Relaxed structures from a DFT study of interstitial H in amorphous In-Ga-Zn oxide (In:Ga:Zn = 1:3:6)

They can include metastable forms and reference structures, such as a clean host or a free molecule. Learned potentials proposed many of the starting structures, and made any amorphous part.

A periodic cell (Ga21HIn7O84Zn42, charge -1), relaxed in r2SCAN:
155
Lattice="12.5287 0 0 0 12.5287 0 0 0 12.5287" pbc="T T T"
Zn 9.282 4.354 0.039
O 10.448 5.98 0.018
O 4.5 7.164 0.016
O 4.857 4.145 0.054
O 1.632 5.095 0.121
Zn 11.661 1.798 0.247
O 4.647 12.076 0.162
Zn 3.586 5.531 0.541
In 8.323 8.751 0.486
Ga 9.397 12.114 0.611
O 6.578 1.895 0.88
O 10.526 3.182 0.945
O 7.347 5.105 0.855
O 3.203 9.505 1.141
O 6.558 9.736 1.079
Ga 6.239 3.667 1.291
Zn 4.907 8.597 1.347
O 9.57 10.397 1.328
O 0.106 10.026 1.472
Zn 1.876 2.078 1.632
Zn 4.964 0.751 1.677
O 0.203 0.924 1.684
Zn 1.487 8.508 1.665
O 0.093 6.631 1.756
Zn 1.115 11.714 1.83
Ga 1.235 5.214 2.012
Zn 10.687 6.749 1.987
O 9.381 0.638 2.097
O 8.785 7.515 2.08
O 2.953 5.78 2.343
Ga 11.089 10.16 2.471
O 3.32 1.185 2.552
O 0.976 3.534 2.614
Zn 7.984 5.796 2.572
Ga 10.043 3.401 2.684
Zn 7.086 10.764 2.697
O 6.463 12.494 2.659
Ga 7.754 1.273 2.761
O 8.182 3.12 2.807
O 5.263 3.492 2.801
Zn 11.204 0.766 2.967
O 9.952 5.222 3.056
O 4.97 7.943 3.144
O 10.971 8.542 3.321
Ga 3.484 6.978 3.616
O 1.972 8.1 3.587
O 1.974 11.376 3.61
O 11.348 11.528 3.668
Zn 9.05 8.483 3.822
O 11.003 2.437 3.963
Ga 2.771 0.454 4.111
O 7.583 9.672 4.09
Ga 5.331 4.58 4.185
O 7.023 5.409 4.207
Zn 0.071 8.068 4.408
Zn 5.777 9.038 4.495
In 0.613 3.043 4.632
Zn 2.563 9.725 4.606
O 7.823 1.364 4.671
Zn 7.713 3.384 4.768
O 1.2 1.09 4.884
Zn 10.046 5.676 4.948
O 4.287 5.866 4.869
Zn 0.31 11.685 4.905
O 1.628 4.796 5.335
O 11.748 6.596 5.311
O 4.074 0.478 5.408
O 9.022 7.342 5.408
O 0.714 9.665 5.42
O 4.302 10.012 5.359
Zn 7.152 6.709 5.646
O 5.768 3.371 5.666
O 9.138 4.132 5.842
Zn 10.366 2.565 5.92
Ga 8.035 0.277 6.108
Ga 5.141 1.713 6.198
O 11.935 3.641 6.28
Ga 0.142 5.36 6.306
O 6.388 8.391 6.291
Zn 3.029 5.699 6.363
O 8.711 11.139 6.455
Zn 4.726 11.512 6.519
O 3.061 7.58 6.713
Zn 7.941 9.452 6.675
O 6.349 0.444 6.938
O 9.563 1.084 6.894
Zn 10.22 7.704 6.904
O 12.374 11.768 6.949
Zn 4.568 8.644 7.064
Ga 0.29 9.906 7.186
Zn 10.396 11.691 7.325
Zn 5.763 4.39 7.445
O 7.124 5.802 7.369
O 11.138 9.276 7.548
O 3.866 4.681 7.841
O 10.597 6 7.788
O 0.811 6.137 7.833
O 4.435 1.996 7.904
In 8.963 4.695 7.876
Zn 0.755 0.556 8.115
O 1.305 2.505 8.214
O 4.349 10.593 8.17
O 8.68 8.46 8.268
Ga 3.032 3.061 8.447
Zn 2.109 7.605 8.378
O 1.471 9.447 8.453
O 7.112 3.413 8.55
Zn 6.163 1.59 8.848
Zn 9.388 1.573 8.813
O 10.128 3.319 8.906
Ga 11.967 6.078 9.024
In 7.141 7.205 8.961
O 5.334 8.132 9.004
O 11.45 0.872 9.111
Zn 2.567 10.803 9.199
O 9.737 11.306 9.284
In 12.088 2.933 9.375
O 1.963 0.011 9.501
In 10.411 9.234 9.554
O 7.827 0.949 9.732
Zn 3.992 5.562 9.703
Ga 5.121 9.812 9.669
O 8.477 5.723 9.859
O 2.655 6.814 10.03
Zn 7.992 11.568 9.996
O 3.198 3.651 10.232
Ga 7.243 4.278 10.191
O 11.478 7.386 10.217
O 12.476 4.833 10.316
O 5.873 5.524 10.269
Ga 11.125 12.088 10.352
O 6.552 10.494 10.502
O 11.925 10.464 10.507
O 5.603 1.892 10.757
O 3.605 9.905 10.812
Zn 9.658 6.785 10.983
O 0.281 2.173 11.242
O 9.244 8.678 11.198
Zn 1.695 0.715 11.254
O 8.095 3.259 11.441
Zn 1.526 3.671 11.384
Zn 3.032 8.025 11.444
Ga 7.254 1.564 11.617
Ga 4.219 2.747 11.555
O 10.697 0.212 12.01
In 0.022 6.426 11.972
H 7.234 7.505 11.975
Zn 0.407 9.983 12.001
Zn 6.181 6.263 12.116
O 7.875 12.326 12.111
O 1.188 8.18 12.205
Zn 6.262 11.184 12.309
O 2.723 2.047 12.363
O 1.654 11.604 12.381
Ga 3.335 10.858 12.458

A periodic cell (Ga21HIn7O84Zn42, charge -1), relaxed in HSE06:
155
Lattice="12.5287 0 0 0 12.5287 0 0 0 12.5287" pbc="T T T"
O 4.848 4.144 0.045
Zn 9.28 4.341 0.039
O 10.448 5.969 0.003
O 4.511 7.155 0.014
O 1.618 5.095 0.112
Zn 11.658 1.796 0.247
O 4.651 12.047 0.186
Zn 3.583 5.53 0.539
In 8.334 8.744 0.49
Ga 9.39 12.12 0.614
O 6.553 1.902 0.863
O 7.339 5.094 0.862
O 10.517 3.174 0.953
O 3.197 9.474 1.102
O 6.575 9.728 1.058
Ga 6.224 3.664 1.282
Zn 4.913 8.593 1.337
O 9.563 10.405 1.335
O 0.099 10.028 1.471
Zn 1.893 2.08 1.641
Zn 4.979 0.741 1.683
O 0.214 0.93 1.679
O 0.08 6.618 1.739
Zn 1.474 8.5 1.656
Zn 1.107 11.712 1.831
Ga 1.227 5.214 1.996
Zn 10.681 6.727 1.983
O 9.388 0.634 2.102
O 8.789 7.512 2.076
O 2.931 5.804 2.325
Ga 11.087 10.162 2.471
O 3.332 1.182 2.56
O 0.993 3.544 2.625
Zn 7.985 5.788 2.572
Ga 10.036 3.396 2.687
Zn 7.114 10.761 2.668
O 6.491 12.496 2.661
Ga 7.778 1.262 2.795
O 8.182 3.104 2.815
O 5.251 3.524 2.791
Zn 11.217 0.769 2.964
O 9.938 5.212 3.059
O 4.958 7.962 3.138
O 10.969 8.554 3.324
Ga 3.481 6.989 3.596
O 1.969 8.104 3.585
O 1.977 11.381 3.613
O 11.361 11.531 3.658
Zn 9.05 8.478 3.825
O 11.004 2.437 3.955
Ga 2.769 0.457 4.111
O 7.581 9.671 4.072
Ga 5.33 4.589 4.184
O 7.02 5.41 4.212
Zn 0.062 8.07 4.418
Zn 5.775 9.047 4.492
In 0.624 3.04 4.63
Zn 2.555 9.725 4.603
O 7.835 1.367 4.691
Zn 7.711 3.393 4.769
O 4.276 5.873 4.841
O 1.201 1.095 4.872
Zn 0.31 11.68 4.909
Zn 10.077 5.668 4.957
O 11.801 6.537 5.259
O 4.065 0.487 5.413
O 1.67 4.734 5.383
O 9.047 7.334 5.409
O 0.707 9.666 5.431
O 4.297 10.012 5.362
O 5.757 3.371 5.657
Zn 7.182 6.706 5.656
Zn 10.368 2.563 5.911
O 9.139 4.127 5.851
Ga 8.029 0.29 6.13
Ga 5.129 1.719 6.201
O 11.939 3.639 6.254
Ga 0.177 5.341 6.301
O 6.393 8.388 6.275
Zn 3.059 5.698 6.361
O 8.686 11.15 6.47
Zn 4.702 11.517 6.516
O 3.077 7.567 6.735
Zn 7.916 9.467 6.701
O 6.342 0.465 6.942
O 9.563 1.085 6.904
Zn 10.164 7.717 6.956
O 12.361 11.768 6.955
Zn 4.577 8.643 7.06
Ga 0.272 9.911 7.191
Zn 10.381 11.691 7.334
Zn 5.773 4.381 7.441
O 7.135 5.797 7.376
O 11.127 9.278 7.57
O 3.879 4.676 7.847
O 10.583 6.003 7.78
O 0.791 6.145 7.83
O 4.42 2.004 7.898
In 8.97 4.691 7.874
Zn 0.741 0.56 8.133
O 1.294 2.514 8.237
O 4.351 10.596 8.171
O 8.666 8.465 8.284
Ga 3.023 3.068 8.444
Zn 2.094 7.608 8.379
O 1.462 9.454 8.444
O 7.118 3.414 8.55
Zn 6.154 1.593 8.849
Zn 9.39 1.587 8.818
O 10.139 3.329 8.903
Ga 11.95 6.078 9.014
In 7.144 7.192 8.96
O 5.369 8.15 8.996
O 11.444 0.879 9.135
Zn 2.571 10.799 9.195
O 9.738 11.304 9.296
In 12.085 2.934 9.395
O 1.954 0.003 9.503
In 10.419 9.243 9.576
O 7.828 0.963 9.736
Zn 3.997 5.561 9.695
Ga 5.124 9.817 9.664
O 8.478 5.726 9.852
O 2.681 6.83 10.026
Zn 7.993 11.589 9.999
O 3.197 3.65 10.227
Ga 7.251 4.283 10.181
O 11.467 7.382 10.207
O 12.463 4.84 10.306
O 5.884 5.524 10.264
Ga 11.117 12.088 10.361
O 6.546 10.518 10.485
O 11.915 10.47 10.521
O 5.59 1.877 10.753
O 3.613 9.908 10.805
Zn 9.653 6.795 10.984
O 0.28 2.181 11.247
O 9.263 8.69 11.217
Zn 1.699 0.714 11.255
O 8.082 3.262 11.435
Zn 1.534 3.669 11.38
Ga 4.219 2.749 11.546
Zn 3.028 8.028 11.455
Ga 7.24 1.572 11.614
O 10.692 0.208 12.017
In 0.01 6.418 11.965
H 7.271 7.492 11.956
Zn 0.409 9.98 12.005
Zn 6.187 6.258 12.114
O 7.874 12.34 12.114
O 1.167 8.165 12.194
Zn 6.269 11.181 12.296
O 2.726 2.053 12.357
O 1.662 11.598 12.383
Ga 3.335 10.849 12.452
